Relaxed surfaces of CsMn4AsS3 (Cmcm)

Miller indices refer to the conventional cell with roughly a = 5.9 Å, b = 15.2 Å, c = 11.8 Å. A slab's termination, or an adsorbate's site, needn't be the most stable one. Unless it was free, the lattice is the bulk crystal's, which may come from another functional.

A (010) slab (4 As, 4 Cs, 16 Mn and 12 S atoms), relaxed in r2SCAN:
36
Lattice="5.7684 0 0 0 11.5032 0 0 0 31.4624" pbc="T T F"
Cs 0 2.876 8.613
As 2.884 8.627 10.253
S 0 0.121 10.638
S 0 5.631 10.638
S 2.884 2.876 10.726
Mn 1.467 7.212 11.74
Mn 4.302 7.212 11.74
Mn 1.467 10.043 11.74
Mn 4.302 10.043 11.74
Mn 1.425 1.44 12.063
Mn 4.344 1.44 12.063
Mn 1.425 4.311 12.063
Mn 4.344 4.311 12.063
S 0 8.627 13.042
S 2.884 5.843 13.18
S 2.884 11.412 13.18
As 0 2.876 13.542
Cs 2.884 8.627 15.563
Cs 2.884 2.876 15.9
As 0 8.627 17.92
S 2.884 0.091 18.282
S 2.884 5.66 18.282
S 0 2.876 18.42
Mn 1.425 7.192 19.399
Mn 4.344 7.192 19.399
Mn 1.425 10.063 19.399
Mn 4.344 10.063 19.399
Mn 1.467 1.46 19.722
Mn 4.302 1.46 19.722
Mn 1.467 4.292 19.722
Mn 4.302 4.292 19.722
S 2.884 8.627 20.736
S 0 5.872 20.825
S 0 11.383 20.825
As 2.884 2.876 21.21
Cs 0 8.627 22.849
